Relaxed point defects in BaSr2Sc2CuLiTe2O5 (I-4m2)

Each is one defect in a periodic cell, named by the atoms that it adds and removes. Nearby atoms may have rearranged, and its site needn't be the most stable one. Unless it was free, the lattice is the bulk crystal's, which may come from another functional.

Te in place of one Sr atom (Ba9Cu9Li9O45Sc18Sr17Te19, charge -1, atomic moments summing to 0.7 μB), loosely relaxed in r2SCAN:
126
Lattice="12.5737 0 0 0 12.5737 0 6.2868 6.2868 14.1469" pbc="T T T"
O 12.586 0.02 0.032
O 4.128 4.124 0.006
O 8.449 4.125 0.007
O 0.013 4.162 0.024
Ba 2.128 6.265 0.01
Ba 10.457 6.275 0.017
O 0.038 8.358 0.041
O 4.051 8.444 0.028
O 8.508 8.442 0.029
Ba 2.096 10.477 0.025
Ba 6.291 10.456 0.022
Ba 10.484 10.465 0.03
O 4.188 12.555 0.006
O 8.382 12.554 0.006
Sc 4.19 4.181 1.989
Sc 8.381 4.182 1.989
Sc 12.575 4.17 2.017
Sc 4.176 8.371 1.999
Sc 8.393 8.37 1.998
Sc 12.581 8.358 2.032
Sc 4.194 12.556 2.009
Sc 8.375 12.556 2.006
Sc 12.571 12.569 2.028
O 6.285 4.169 2.218
O 4.168 6.277 2.246
O 8.403 6.279 2.246
O 6.284 8.382 2.212
O 10.471 12.556 2.244
O 4.183 2.079 2.282
O 8.382 2.08 2.279
O 12.57 2.085 2.313
O 2.09 4.171 2.284
O 10.482 4.174 2.277
O 12.575 6.262 2.324
O 2.089 8.366 2.313
O 10.49 8.364 2.287
O 4.18 10.464 2.28
O 8.388 10.462 2.278
O 12.573 10.458 2.262
O 2.096 12.557 2.257
O 6.283 12.556 2.26
Sr 6.284 6.294 3.646
Sr 2.101 2.075 3.732
Sr 6.281 2.077 3.699
Sr 10.456 2.078 3.724
Sr 2.092 6.275 3.739
Sr 10.481 6.276 3.736
Sr 2.089 10.45 3.735
Sr 6.281 10.445 3.716
Sr 10.474 10.447 3.727
Te 4.206 4.245 5.371
Te 8.342 4.25 5.363
Te 4.197 8.359 5.441
Te 8.381 8.369 5.446
Te 4.179 12.481 5.387
Te 8.344 12.488 5.38
Te 12.543 12.503 5.367
Te 12.571 4.15 5.5
Te 12.575 8.347 5.461
Cu 4.441 14.648 6.72
Cu 8.111 14.659 6.748
Cu 12.174 14.593 6.895
Li 6.279 4.26 7.046
Li 10.407 4.281 7.024
Li 10.43 12.498 7.049
Li 14.721 4.182 7.07
Cu 4.189 6.288 7.098
Cu 8.385 6.302 7.099
Cu 12.578 6.272 7.111
Li 6.286 8.386 7.081
Li 10.475 8.402 7.109
Li 14.683 8.376 7.105
Cu 4.176 10.424 7.128
Cu 8.415 10.431 7.144
Cu 12.583 10.426 7.096
Li 6.268 12.501 7.052
Li 14.612 12.58 7.101
Te 10.011 14.721 8.529
Te 6.27 14.68 8.629
Te 6.289 6.293 8.724
Te 10.485 6.283 8.731
Te 14.675 6.255 8.729
Te 6.294 10.474 8.732
Te 14.683 10.474 8.735
Te 15.275 14.698 8.677
Te 10.506 10.501 8.751
Te 12.706 13.57 9.229
Sr 8.403 8.388 10.424
Sr 12.585 8.405 10.44
Sr 16.764 8.384 10.428
Sr 16.802 12.529 10.516
Sr 8.393 12.552 10.479
Sr 12.577 16.732 10.474
Sr 8.36 16.793 10.474
Sr 16.824 16.808 10.519
O 10.46 16.766 11.849
O 8.385 6.298 11.907
O 12.58 6.277 11.882
O 16.781 6.303 11.926
O 6.301 8.373 11.91
O 10.473 8.365 11.889
O 14.689 8.363 11.889
O 8.381 10.445 11.877
O 16.79 10.435 11.894
O 6.308 12.562 11.927
O 8.37 14.688 11.855
O 16.814 14.69 11.935
O 14.702 16.765 11.859
O 6.307 16.774 11.958
O 12.582 10.353 12.108
Sc 10.516 10.503 12.139
Sc 14.645 10.502 12.142
O 10.356 12.581 12.116
O 14.814 12.578 12.121
Sc 6.301 6.308 12.193
Sc 10.487 6.283 12.151
Sc 14.67 6.282 12.155
Sc 6.303 10.451 12.174
Sc 10.497 14.649 12.191
Sc 14.667 14.648 12.189
Sc 6.304 14.662 12.202
O 12.578 14.831 12.279
Ba 12.58 12.565 13.934
Ba 8.415 8.382 14.14
Ba 12.576 8.404 14.126
Ba 16.743 8.383 14.134

Te in place of one Sr atom (Ba9Cu9Li9O45Sc18Sr17Te19, charge -3, atomic moments summing to 0.6 μB), relaxed in r2SCAN:
126
Lattice="12.5737 0 0 0 12.5737 0 6.2868 6.2868 14.1469" pbc="T T T"
O 8.673 4.11 0.042
O 0.001 4.183 0.001
Ba 2.082 6.282 0.044
O 8.463 8.5 0.01
O 4.118 8.58 0.038
Ba 6.276 2.055 0.05
O 3.934 4.069 0.07
Sc 4.161 4.173 1.997
Sc 8.417 4.176 1.981
Sc 12.57 4.186 2.007
Sc 4.179 8.408 2.007
Sc 8.394 8.397 1.99
Sc 12.571 8.392 1.996
Sc 4.183 12.575 2.007
Sc 8.391 12.577 1.995
Sc 12.572 12.567 1.981
O 6.29 4.168 2.19
O 4.173 6.288 2.206
O 8.404 6.285 2.205
O 6.29 8.402 2.191
O 2.087 12.568 2.246
O 10.483 12.568 2.246
O 4.178 2.08 2.309
O 8.397 2.086 2.286
O 12.572 2.086 2.256
O 2.066 4.181 2.336
O 10.504 4.18 2.333
O 12.568 6.287 2.27
O 2.083 8.395 2.267
O 10.487 8.396 2.262
O 4.182 10.5 2.323
O 8.393 10.493 2.291
O 12.573 10.484 2.277
O 6.288 12.57 2.253
Sr 6.288 6.259 3.624
Sr 2.078 2.082 3.742
Sr 6.286 2.099 3.717
Sr 10.492 2.087 3.734
Sr 2.082 6.28 3.723
Sr 10.493 6.283 3.712
Sr 6.29 10.493 3.719
Sr 10.48 10.484 3.743
Sr 2.091 10.486 3.751
Te 4.259 8.291 5.312
Te 8.331 8.299 5.311
Te 4.198 4.182 5.418
Te 8.361 4.205 5.397
Te 12.594 8.366 5.385
Te 4.198 12.607 5.411
Te 8.37 12.628 5.384
Te 12.571 4.176 5.45
Te 12.572 12.572 5.453
Cu 8.249 10.439 6.795
Li 10.449 8.247 6.912
Li 14.744 8.28 6.948
Cu 4.31 10.397 6.867
Li 6.291 8.371 7.04
Li 14.681 4.147 7.09
Li 6.284 4.177 7.07
Li 10.447 4.185 7.061
Cu 4.191 6.26 7.058
Cu 8.379 6.271 7.062
Cu 12.578 6.286 7.051
Li 6.288 12.595 7.052
Li 10.48 12.597 7.106
Li 14.654 12.564 7.125
Cu 4.159 14.691 7.126
Cu 8.381 14.721 7.09
Cu 12.56 14.668 7.133
Cu 12.598 10.498 7.197
Te 10.263 10.33 8.403
Te 14.892 10.344 8.475
Te 6.287 6.295 8.692
Te 10.485 6.286 8.688
Te 14.662 6.273 8.689
Te 6.32 10.491 8.653
Te 6.285 14.659 8.716
Te 10.434 14.705 8.698
Te 14.661 14.65 8.74
Te 12.338 11.853 10.186
Sr 8.406 8.419 10.41
Sr 16.755 8.42 10.399
Sr 12.571 8.472 10.356
Sr 16.716 12.549 10.434
Sr 12.563 16.733 10.438
Sr 8.396 16.772 10.405
Sr 16.748 16.762 10.401
Sr 8.479 12.556 10.462
O 12.574 6.295 11.85
O 10.504 8.417 11.834
O 14.649 8.412 11.83
O 8.379 10.463 11.834
O 16.789 10.466 11.837
O 8.366 14.73 11.848
O 8.383 6.32 11.87
O 16.764 6.317 11.863
O 6.29 8.388 11.893
O 6.297 12.583 11.881
O 16.777 14.707 11.851
O 6.279 16.789 11.879
O 10.449 16.81 11.87
O 14.693 16.799 11.871
Sc 6.285 6.299 12.126
Sc 10.49 6.316 12.126
Sc 14.658 6.314 12.118
Sc 6.295 10.492 12.133
Sc 14.638 14.649 12.146
Sc 6.29 14.675 12.123
Sc 10.557 10.549 12.221
Sc 14.587 10.528 12.205
O 14.844 12.595 12.214
Sc 10.491 14.654 12.187
O 12.567 14.841 12.152
O 10.223 12.632 12.414
O 12.594 10.359 12.728
O 10.464 6.301 14.142
O 14.684 6.301 14.132
Ba 8.381 8.399 14.108
Ba 16.772 8.397 14.099
Ba 12.566 12.641 14.059
Ba 16.749 12.574 14.128
O 6.283 14.706 14.137
Ba 8.389 16.77 14.109
Ba 12.573 16.752 14.131
Ba 16.752 16.76 14.1
O 6.282 18.848 14.131

Te in place of one Cu atom (Ba9Cu8Li9O45Sc18Sr18Te19, charge +3), relaxed in r2SCAN:
126
Lattice="12.5737 0 0 0 12.5737 0 6.2868 6.2868 14.1469" pbc="T T T"
O 12.576 0.021 0.032
Ba 6.288 2.095 -0.001
O 12.577 4.17 0.032
Ba 6.289 6.264 0.002
Ba 6.288 10.5 0.002
Sc 4.198 4.194 1.993
Sc 8.378 4.194 1.993
Sc 12.575 4.193 2.012
Sc 4.214 8.381 1.958
Sc 8.363 8.382 1.957
Sc 12.576 8.382 1.985
Sc 4.199 12.571 1.993
Sc 8.378 12.57 1.993
Sc 12.576 12.571 2.012
O 6.288 4.192 2.232
O 4.203 6.293 2.236
O 8.375 6.294 2.236
O 2.105 8.382 2.213
O 6.288 8.382 2.225
O 10.472 8.382 2.213
O 4.204 10.471 2.235
O 8.374 10.472 2.234
O 6.289 12.573 2.231
O 4.189 2.096 2.257
O 8.388 2.096 2.258
O 2.093 4.197 2.286
O 10.483 4.197 2.285
O 12.574 6.29 2.304
O 12.577 10.474 2.302
O 2.094 12.567 2.287
O 10.484 12.566 2.285
O 12.575 2.096 2.396
Sr 2.138 2.096 3.695
Sr 6.288 2.096 3.705
Sr 10.438 2.096 3.696
Sr 2.151 6.338 3.678
Sr 6.288 6.308 3.713
Sr 10.422 6.34 3.678
Sr 2.154 10.426 3.678
Sr 10.425 10.427 3.678
Sr 6.29 10.457 3.712
Te 4.208 4.227 5.392
Te 8.36 4.23 5.395
Te 4.204 8.383 5.433
Te 8.373 8.382 5.431
Te 4.219 12.537 5.392
Te 8.365 12.539 5.392
Te 12.568 4.517 5.469
Te 12.573 8.383 5.481
Te 12.582 12.249 5.472
Cu 4.319 14.67 6.884
Cu 8.254 14.668 6.888
Li 6.285 4.239 7.064
Li 10.323 4.347 7.075
Li 14.819 4.342 7.073
Cu 4.22 6.312 7.072
Cu 8.356 6.314 7.073
Li 6.289 8.382 7.072
Li 10.428 8.385 7.08
Li 14.721 8.381 7.08
Cu 4.222 10.449 7.073
Cu 8.357 10.451 7.071
Li 10.329 12.424 7.075
Li 14.828 12.418 7.073
Li 6.289 12.524 7.066
Te 12.575 14.669 7.064
Cu 12.573 6.422 7.263
Cu 12.574 10.343 7.265
Te 6.286 6.297 8.712
Te 14.705 6.306 8.75
Te 6.29 10.464 8.713
Te 6.285 14.669 8.662
Te 10.163 14.676 8.675
Te 14.989 14.663 8.672
Te 10.443 6.315 8.755
Te 10.443 10.459 8.752
Te 14.705 10.454 8.752
Sr 8.361 8.382 10.432
Sr 12.574 8.382 10.439
Sr 16.788 8.381 10.431
Sr 12.575 12.535 10.447
Sr 12.573 16.802 10.447
Sr 8.332 12.521 10.463
Sr 16.819 12.518 10.464
Sr 8.33 16.819 10.465
Sr 16.816 16.817 10.464
O 8.379 14.67 11.84
O 12.575 14.669 11.753
O 16.77 14.669 11.84
O 8.376 6.296 11.907
O 12.575 6.282 11.885
O 16.773 6.297 11.908
O 6.287 8.382 11.918
O 10.478 8.382 11.913
O 14.67 8.382 11.914
O 8.377 10.469 11.906
O 12.575 10.483 11.884
O 16.773 10.469 11.909
O 6.288 12.565 11.929
O 10.472 12.578 11.856
O 14.677 12.577 11.857
O 6.286 16.772 11.93
O 10.472 16.76 11.857
O 14.676 16.76 11.858
Sc 10.475 6.292 12.149
Sc 14.674 6.292 12.15
Sc 10.476 10.473 12.149
Sc 14.674 10.472 12.149
Sc 10.477 14.669 12.131
Sc 14.672 14.669 12.132
Sc 6.287 6.307 12.186
Sc 6.288 10.457 12.186
Sc 6.288 14.669 12.158
Ba 8.407 8.382 14.14
Ba 16.743 8.382 14.141
O 10.47 10.489 14.144
O 14.68 10.489 14.145
Ba 8.389 12.568 14.145
Ba 16.76 12.568 14.144
O 6.288 14.668 14.145
O 10.5 14.668 14.112
O 14.65 14.668 14.112
Ba 8.389 16.77 14.144
Ba 16.761 16.769 14.144
O 10.469 18.849 14.145
O 14.682 18.849 14.145

Te in place of one Cu atom (Ba9Cu8Li9O45Sc18Sr18Te19, charge +1), relaxed in r2SCAN:
126
Lattice="12.5737 0 0 0 12.5737 0 6.2868 6.2868 14.1469" pbc="T T T"
O 0.008 0.027 0.011
O 0.009 4.162 0.01
O 0.02 8.382 -0.001
Sc 4.205 4.186 1.979
Sc 8.368 4.188 1.978
Sc 12.576 4.208 1.993
Sc 4.231 8.383 1.957
Sc 8.35 8.382 1.959
Sc 12.579 8.382 1.969
Sc 4.205 12.579 1.98
Sc 8.368 12.576 1.979
Sc 12.576 12.556 1.993
O 8.366 2.096 2.243
O 10.474 4.198 2.243
O 4.224 6.287 2.231
O 8.352 6.286 2.232
O 12.579 6.3 2.243
O 2.117 8.382 2.21
O 10.467 8.382 2.204
O 4.224 10.479 2.231
O 8.353 10.479 2.233
O 12.58 10.465 2.246
O 10.474 12.565 2.246
O 4.197 2.096 2.254
O 2.101 4.197 2.253
O 6.285 4.18 2.257
O 6.288 8.382 2.255
O 2.101 12.569 2.256
O 6.286 12.585 2.257
O 12.575 2.096 2.354
Sr 2.184 6.334 3.645
Sr 10.4 6.329 3.642
Sr 2.186 10.431 3.645
Sr 10.402 10.436 3.645
Sr 2.131 2.097 3.683
Sr 6.283 2.096 3.741
Sr 10.426 2.096 3.657
Sr 6.286 6.276 3.732
Sr 6.286 10.489 3.732
Te 8.4 4.177 5.445
Te 12.597 4.771 5.395
Te 4.21 8.382 5.436
Te 8.368 8.382 5.428
Te 12.601 11.996 5.394
Te 8.404 12.59 5.444
Te 4.158 4.174 5.454
Te 12.575 8.384 5.497
Te 4.163 12.59 5.459
Te 12.441 14.669 6.292
Li 14.672 4.128 7.146
Li 6.281 4.178 7.07
Li 10.442 4.186 7.116
Cu 4.203 6.275 7.056
Cu 8.371 6.279 7.053
Li 6.29 8.382 7.081
Li 10.405 8.383 7.091
Li 14.747 8.379 7.1
Cu 4.204 10.488 7.058
Cu 8.369 10.484 7.051
Li 6.285 12.586 7.072
Li 10.443 12.585 7.114
Li 14.676 12.631 7.147
Cu 4.175 14.67 7.139
Cu 8.372 14.669 7.122
Cu 12.581 6.497 7.345
Cu 12.58 10.266 7.346
Te 6.291 6.281 8.698
Te 10.436 6.301 8.75
Te 6.293 10.483 8.701
Te 10.435 10.47 8.745
Te 6.289 14.669 8.725
Te 14.721 6.29 8.754
Te 14.717 10.465 8.752
Te 10.365 14.669 8.866
Te 14.781 14.667 8.917
Sr 8.365 8.381 10.423
Sr 12.58 8.382 10.436
Sr 16.792 8.381 10.424
Sr 8.356 12.566 10.438
Sr 12.581 12.574 10.426
Sr 16.796 12.571 10.439
Sr 8.358 16.773 10.436
Sr 12.582 16.763 10.427
Sr 16.798 16.768 10.44
O 8.382 6.294 11.892
O 12.578 6.287 11.869
O 16.776 6.294 11.899
O 6.292 8.382 11.901
O 10.478 8.382 11.894
O 14.678 8.382 11.9
O 8.382 10.471 11.891
O 12.578 10.478 11.867
O 16.776 10.471 11.897
O 6.293 12.566 11.923
O 10.476 12.565 11.905
O 14.679 12.563 11.922
O 8.377 14.67 11.929
O 12.577 14.668 11.869
O 6.294 16.772 11.923
O 10.476 16.773 11.906
O 14.679 16.774 11.921
O 16.788 14.67 11.963
Sc 10.481 6.291 12.138
Sc 14.675 6.29 12.139
Sc 10.481 10.474 12.137
Sc 14.675 10.474 12.138
Sc 10.48 14.669 12.118
Sc 14.681 14.669 12.116
Sc 6.291 6.295 12.161
Sc 6.291 10.47 12.161
Sc 6.293 14.669 12.159
O 10.485 6.3 14.137
O 14.662 6.299 14.138
Ba 8.397 8.382 14.128
Ba 12.579 8.382 14.134
Ba 16.756 8.381 14.122
O 10.486 10.466 14.136
O 14.66 10.465 14.137
Ba 8.397 12.582 14.113
Ba 12.581 12.573 14.114
Ba 16.756 12.583 14.111
O 10.506 14.669 14.124
O 14.641 14.67 14.128
Ba 8.397 16.756 14.114
Ba 12.581 16.765 14.115
Ba 16.756 16.754 14.113

Te in place of one Sc atom (Ba9Cu9Li9O45Sc17Sr18Te19, charge +1), loosely relaxed in r2SCAN:
126
Lattice="12.5737 0 0 0 12.5737 0 6.2868 6.2868 14.1469" pbc="T T T"
O 12.572 12.572 0.178
Sc 4.194 4.196 1.995
Sc 8.377 4.196 1.995
Sc 12.572 4.236 1.974
Sc 12.572 8.336 1.975
Sc 4.194 8.377 1.996
Sc 8.377 8.377 1.997
Sc 4.234 12.574 1.977
Sc 8.336 12.574 1.978
O 12.572 2.116 2.099
O 12.573 10.465 2.097
O 2.107 12.569 2.078
O 10.462 12.57 2.079
Te 12.575 12.573 2.112
O 6.285 4.188 2.24
O 6.285 8.387 2.239
O 4.177 2.091 2.273
O 8.395 2.091 2.273
O 2.089 4.183 2.253
O 10.481 4.183 2.254
O 4.188 6.287 2.258
O 8.385 6.287 2.261
O 12.571 6.288 2.283
O 2.088 8.394 2.253
O 10.482 8.394 2.254
O 4.18 10.483 2.274
O 8.392 10.483 2.274
O 6.284 12.572 2.259
Sr 6.286 2.106 3.742
Sr 2.102 6.289 3.744
Sr 6.284 6.289 3.733
Sr 10.469 6.289 3.749
Sr 6.286 10.467 3.748
Sr 2.116 2.125 3.757
Sr 10.454 2.123 3.759
Sr 2.119 10.449 3.761
Sr 10.45 10.451 3.762
Te 4.192 4.196 5.446
Te 8.379 4.196 5.444
Te 12.57 4.176 5.432
Te 4.192 8.379 5.444
Te 8.376 8.377 5.444
Te 12.573 8.4 5.435
Te 4.178 12.574 5.422
Te 8.388 12.577 5.422
Te 12.573 12.573 5.56
Li 6.285 4.199 7.085
Li 10.475 4.19 7.077
Li 14.668 4.192 7.077
Cu 4.19 6.287 7.091
Cu 8.381 6.287 7.093
Cu 12.571 6.288 7.073
Li 6.284 8.373 7.085
Li 10.474 8.383 7.077
Li 14.669 8.383 7.078
Cu 4.189 10.477 7.069
Cu 8.376 10.478 7.069
Cu 12.573 10.466 7.141
Li 6.284 12.574 7.066
Li 10.447 12.574 7.115
Li 14.696 12.573 7.116
Cu 4.19 14.672 7.071
Cu 8.378 14.673 7.072
Cu 12.573 14.683 7.136
Te 6.284 6.285 8.741
Te 10.471 6.286 8.712
Te 14.672 6.287 8.712
Te 6.283 10.471 8.707
Te 10.454 10.463 8.726
Te 14.689 10.463 8.729
Te 6.286 14.675 8.709
Te 10.457 14.685 8.727
Te 14.688 14.685 8.728
Sr 8.378 8.38 10.418
Sr 12.569 8.386 10.387
Sr 16.766 8.378 10.422
Sr 8.381 12.57 10.391
Sr 12.569 12.569 10.384
Sr 16.765 12.572 10.395
Sr 8.378 16.769 10.421
Sr 12.572 16.764 10.395
Sr 16.766 16.769 10.424
O 12.572 6.29 11.845
O 8.362 6.288 11.941
O 16.781 6.287 11.945
O 10.473 8.38 11.902
O 14.667 8.38 11.9
O 8.379 10.474 11.883
O 12.572 10.477 11.876
O 16.765 10.475 11.881
O 6.286 12.573 11.865
O 10.474 12.573 11.899
O 14.665 12.573 11.896
O 8.379 14.671 11.88
O 12.572 14.666 11.874
O 16.765 14.671 11.88
O 10.473 16.765 11.902
O 14.668 16.766 11.903
O 6.285 8.363 11.963
O 6.284 16.782 11.965
Sc 10.487 6.286 12.136
Sc 14.656 6.286 12.137
Sc 6.284 10.489 12.136
Sc 10.479 10.481 12.123
Sc 14.665 10.481 12.125
Sc 6.284 14.658 12.137
Sc 10.479 14.666 12.125
Sc 14.665 14.666 12.126
Sc 6.284 6.287 12.21
O 10.538 6.287 14.133
O 14.606 6.286 14.134
Ba 8.419 8.421 14.126
Ba 12.574 8.396 14.118
Ba 16.722 8.427 14.123
O 6.286 10.542 14.132
O 10.47 10.471 14.137
O 14.673 10.473 14.139
Ba 8.396 12.575 14.115
Ba 12.573 12.572 14.13
Ba 16.748 12.573 14.113
O 6.285 14.605 14.133
O 10.471 14.674 14.138
O 14.673 14.674 14.14
Ba 8.425 16.723 14.118
Ba 16.72 16.72 14.119
Ba 12.572 16.751 14.112

Te in place of one Sc atom (Ba9Cu9Li9O45Sc17Sr18Te19, charge -1), loosely relaxed in r2SCAN:
126
Lattice="12.5737 0 0 0 12.5737 0 6.2868 6.2868 14.1469" pbc="T T T"
O 4.192 8.382 0.004
O 8.371 8.371 -0.001
Sc 4.184 4.174 1.993
Sc 8.397 4.177 1.991
Sc 12.579 4.21 1.975
Sc 12.577 8.335 2.007
Sc 4.185 8.385 2
Sc 8.398 8.387 1.995
Sc 4.236 12.568 1.998
Sc 8.361 12.567 1.972
O 12.597 2.162 2.2
O 10.409 12.546 2.197
Te 12.611 12.532 2.246
O 6.3 12.568 2.245
O 4.209 2.092 2.291
O 8.39 2.086 2.275
O 2.099 4.193 2.266
O 6.293 4.183 2.251
O 10.486 4.184 2.26
O 4.199 6.278 2.274
O 8.389 6.279 2.274
O 12.579 6.271 2.275
O 2.105 8.356 2.28
O 6.293 8.37 2.255
O 10.479 8.364 2.275
O 4.212 10.467 2.297
O 8.382 10.473 2.287
O 2.226 12.55 2.348
O 12.593 10.343 2.378
Sr 6.299 2.101 3.733
Sr 10.511 2.06 3.743
Sr 6.291 6.278 3.722
Sr 10.479 6.275 3.746
Sr 6.297 10.462 3.738
Sr 2.098 2.082 3.776
Sr 2.105 6.273 3.751
Sr 2.117 10.455 3.818
Sr 10.486 10.473 3.787
Te 4.195 4.182 5.444
Te 8.394 4.177 5.428
Te 8.389 8.381 5.441
Te 8.394 12.581 5.445
Te 12.57 4.153 5.466
Te 4.201 8.372 5.456
Te 12.567 8.381 5.481
Te 4.215 12.577 5.465
Te 12.577 12.562 5.795
Li 6.298 4.173 7.056
Li 10.477 4.174 7.083
Li 14.664 4.175 7.079
Cu 4.173 6.277 7.076
Cu 8.396 6.277 7.05
Cu 12.564 6.274 7.061
Li 6.297 8.399 7.069
Li 10.475 8.389 7.093
Li 14.667 8.389 7.087
Cu 4.195 10.479 7.079
Cu 8.38 10.482 7.066
Li 6.303 12.585 7.071
Cu 4.198 14.671 7.09
Cu 8.379 14.67 7.077
Li 10.412 12.578 7.184
Li 14.744 12.578 7.181
Cu 12.567 10.449 7.253
Cu 12.566 14.675 7.256
Te 6.293 6.283 8.653
Te 10.475 6.28 8.695
Te 14.643 6.283 8.686
Te 6.29 10.499 8.688
Te 6.292 14.669 8.704
Te 10.439 10.462 8.767
Te 14.694 10.465 8.759
Te 10.436 14.687 8.77
Te 14.695 14.688 8.766
Sr 16.736 8.414 10.349
Sr 8.397 8.404 10.37
Sr 12.562 8.389 10.4
Sr 8.377 12.583 10.42
Sr 12.564 12.581 10.399
Sr 16.762 12.583 10.41
Sr 16.74 16.746 10.366
Sr 8.389 16.76 10.392
Sr 12.562 16.761 10.403
O 16.689 6.293 11.676
O 6.28 8.457 11.708
O 8.403 6.298 11.798
O 12.559 6.287 11.848
O 6.274 16.743 11.816
Sc 6.251 6.319 11.856
O 10.482 8.387 11.898
O 14.645 8.393 11.895
O 8.382 10.493 11.882
O 12.566 10.487 11.868
O 16.754 10.501 11.881
O 6.281 12.588 11.877
O 10.47 12.58 11.907
O 14.66 12.58 11.897
O 8.376 14.674 11.891
O 12.566 14.675 11.882
O 16.76 14.663 11.888
O 10.475 16.769 11.905
O 14.651 16.764 11.898
Sc 10.468 6.292 12.129
Sc 14.655 6.292 12.1
Sc 6.281 10.491 12.108
Sc 10.467 10.476 12.145
Sc 14.665 10.481 12.138
Sc 6.281 14.68 12.139
Sc 14.67 14.679 12.146
Sc 10.464 14.681 12.151
O 6.11 6.453 13.7
O 14.667 6.28 14.111
Ba 8.251 8.289 14.111
Ba 16.826 8.319 14.09
Ba 12.569 8.4 14.115
O 6.293 10.483 14.116
O 10.49 10.485 14.145
O 14.646 10.498 14.141
Ba 8.401 12.574 14.133
Ba 12.572 12.573 14.144
Ba 16.745 12.578 14.132
O 6.292 14.695 14.145
Ba 12.573 16.745 14.124
Ba 8.275 16.871 14.144
Ba 16.854 16.894 14.109
O 10.454 18.854 14.137

Te in place of one Sc atom (Ba9Cu9Li9O45Sc17Sr18Te19, charge -3), loosely relaxed in r2SCAN:
126
Lattice="12.5737 0 0 0 12.5737 0 6.2868 6.2868 14.1469" pbc="T T T"
Ba 2.108 6.314 0.018
Ba 6.277 6.291 0.016
Ba 10.456 6.356 0.036
O 0.055 8.465 0.037
Ba 10.615 1.999 0.148
Ba 10.643 10.755 0.111
O 2.279 12.962 1.552
Sc 4.228 12.585 1.879
Sc 4.172 4.174 1.972
Sc 8.385 4.209 1.988
Sc 12.544 4.269 1.971
Sc 4.169 8.401 1.983
Sc 8.367 8.405 1.981
Sc 8.276 12.597 1.951
Sc 12.594 8.385 2.082
O 8.323 2.14 2.223
O 12.482 2.339 2.223
O 2.091 4.244 2.207
O 6.278 4.231 2.233
O 10.438 4.297 2.225
O 10.431 8.376 2.163
O 4.2 10.489 2.233
O 8.243 10.464 2.236
O 4.266 2.131 2.262
O 4.195 6.285 2.258
O 8.349 6.312 2.304
O 6.248 8.361 2.271
Te 13.223 11.685 2.255
O 10.188 12.541 2.283
O 12.556 6.35 2.356
O 2.129 8.288 2.359
O 6.242 12.599 2.355
O 12.453 9.932 3.33
Sr 1.923 1.953 3.501
Sr 10.562 1.958 3.639
Sr 6.264 2.118 3.716
Sr 6.273 6.276 3.705
Sr 10.458 6.313 3.747
Sr 6.228 10.485 3.714
Sr 2.101 6.234 3.765
Sr 10.31 10.582 3.823
Sr 2.128 10.099 4.217
Te 4.164 4.133 5.422
Te 8.393 4.176 5.425
Te 4.107 12.561 5.408
Te 12.565 4.117 5.475
Te 8.374 8.394 5.456
Te 8.307 12.625 5.501
Te 4.295 8.262 5.551
Te 12.557 8.166 5.718
Te 12.504 12.549 5.686
Li 6.279 4.185 7.037
Cu 8.389 6.265 7.049
Cu 4.204 10.466 7.048
Li 10.474 4.173 7.073
Li 14.661 4.151 7.067
Cu 4.204 6.156 7.126
Li 6.36 8.388 7.147
Cu 8.36 10.508 7.075
Li 6.196 12.603 7.063
Li 14.658 12.595 7.128
Cu 4.168 14.635 7.062
Cu 8.354 14.704 7.116
Cu 12.599 6.127 7.248
Li 14.726 8.282 7.181
Li 10.412 8.373 7.157
Cu 12.55 10.389 7.156
Li 10.381 12.606 7.167
Cu 12.55 14.632 7.209
Te 6.316 6.27 8.701
Te 10.44 6.256 8.744
Te 6.272 10.521 8.702
Te 14.704 10.469 8.719
Te 6.253 14.69 8.71
Te 14.727 6.213 8.775
Te 10.435 10.491 8.757
Te 10.434 14.7 8.777
Te 14.697 14.68 8.758
Sr 8.397 8.421 10.382
Sr 12.594 8.418 10.354
Sr 16.756 8.422 10.414
Sr 8.364 12.615 10.42
Sr 12.591 12.586 10.395
Sr 16.763 12.614 10.424
Sr 8.382 16.777 10.395
Sr 12.59 16.758 10.376
Sr 16.766 16.755 10.453
O 12.606 6.317 11.694
O 6.302 8.475 11.743
O 8.439 6.316 11.838
O 16.729 6.306 11.769
O 10.506 8.417 11.848
O 8.381 10.537 11.838
O 12.579 10.51 11.848
O 16.761 10.531 11.834
O 10.521 16.771 11.847
O 14.653 8.419 11.862
O 6.286 12.63 11.874
O 10.484 12.596 11.867
O 14.673 12.594 11.86
O 8.389 14.694 11.873
O 12.579 14.67 11.851
O 16.771 14.675 11.908
O 6.299 16.775 11.853
O 14.646 16.768 11.902
Sc 6.284 6.343 11.997
Sc 10.55 6.322 12.067
Sc 14.669 6.313 12.09
Sc 6.264 10.539 12.104
Sc 10.475 10.503 12.117
Sc 14.687 10.501 12.146
Sc 10.497 14.676 12.11
Sc 6.288 14.718 12.196
Sc 14.681 14.69 12.156
O 18.728 6.511 13.854
O 10.808 6.251 14.035
Ba 8.21 8.426 14.019
Ba 8.535 16.837 13.954
O 14.579 6.308 14.084
Ba 12.585 8.439 14.104
O 10.491 10.524 14.112
O 6.263 10.592 14.096
O 14.637 10.567 14.132
O 14.586 14.604 14.135
O 10.467 14.667 14.12
Ba 12.624 16.747 14.112
